Relaxed structures: Fm-3m K2Se(111) on R-3m Sr3P2O8(0001)

1 cell of K2Se(111) on 1 of Sr3P2O8(0001), with [1-10] along [1-210]; the film is strained by −0.7% and −0.7% in the plane and +0.8% along its normal. The learned potential PET-MAD placed the film on the substrate, for up to three pairs of terminations. DFT then relaxed up to 6 Å on each side of the interface, with the rest of the substrate held and the rest of the film rigid, and the same atoms of each slab alone.

The interface (10 K, 24 O, 6 P, 5 Se and 9 Sr atoms), relaxed in r2SCAN+rVV10:
54
Lattice="5.3633 0 0 -2.6816 4.6447 0 0 0 53.76" pbc="T T F"
Sr -2.68 4.644 6.989
O 2.671 0.104 7.351
O 1.434 2.281 7.36
O 3.938 2.265 7.363
P 2.681 1.547 7.895
Sr 0.002 3.102 9.302
O 2.68 4.639 9.296
O 2.679 1.536 9.437
P 2.681 4.644 10.83
O 0.002 1.458 11.336
O -1.422 3.913 11.34
O 1.417 3.918 11.34
Sr 2.682 1.548 11.863
Sr 0 3.096 13.416
O 1.258 0.726 13.955
O 4.105 0.726 13.955
O 2.682 3.192 13.955
P 0 0 14.481
O 0 3.096 15.849
Sr 2.682 1.548 15.93
O 0 0 16.01
P 0 3.096 17.378
O -1.258 2.37 17.904
O 1.258 2.37 17.904
O 0 4.549 17.904
Sr 0 0 18.444
Sr 2.682 1.548 19.996
O 0 1.638 20.522
O -1.263 3.825 20.521
O 1.263 3.825 20.526
P -0.001 3.096 21.035
O 2.676 1.546 22.45
Sr 0.006 0.002 22.539
O -0.006 3.094 22.566
P 2.682 1.548 23.987
O 1.43 0.825 24.53
O 3.937 0.825 24.523
O 2.683 2.996 24.524
Sr 0.002 3.097 24.926
K 0.001 0.001 26.713
Se 0.002 3.098 27.997
K 2.684 1.55 29.029
K 0.005 3.103 31.269
Se 2.687 1.555 32.363
K 0.005 0.007 33.484
K 2.686 1.555 35.685
Se 0.005 0.007 36.806
K 0.005 3.103 37.927
K 0.005 0.007 40.128
Se 0.005 3.103 41.249
K 2.686 1.555 42.37
K 0.01 3.111 44.55
Se 2.687 1.559 45.698
K 0.003 0.013 46.796

The strained slab of Fm-3m K2Se(111) alone (10 K and 5 Se atoms), relaxed in r2SCAN+rVV10:
15
Lattice="5.3633 0 0 -2.6816 4.6447 0 0 0 33.6" pbc="T T F"
K 0.013 0.015 6.808
Se 0.007 3.109 7.927
K 2.691 1.563 9.075
K 0.011 3.109 11.25
Se 2.69 1.561 12.36
K 0.009 0.013 13.481
K 2.69 1.561 15.682
Se 0.009 0.013 16.803
K 0.009 3.11 17.924
K 0.009 0.013 20.125
Se 0.009 3.109 21.245
K 2.69 1.561 22.366
K 0.014 3.118 24.547
Se 2.691 1.566 25.695
K 0.007 0.019 26.793
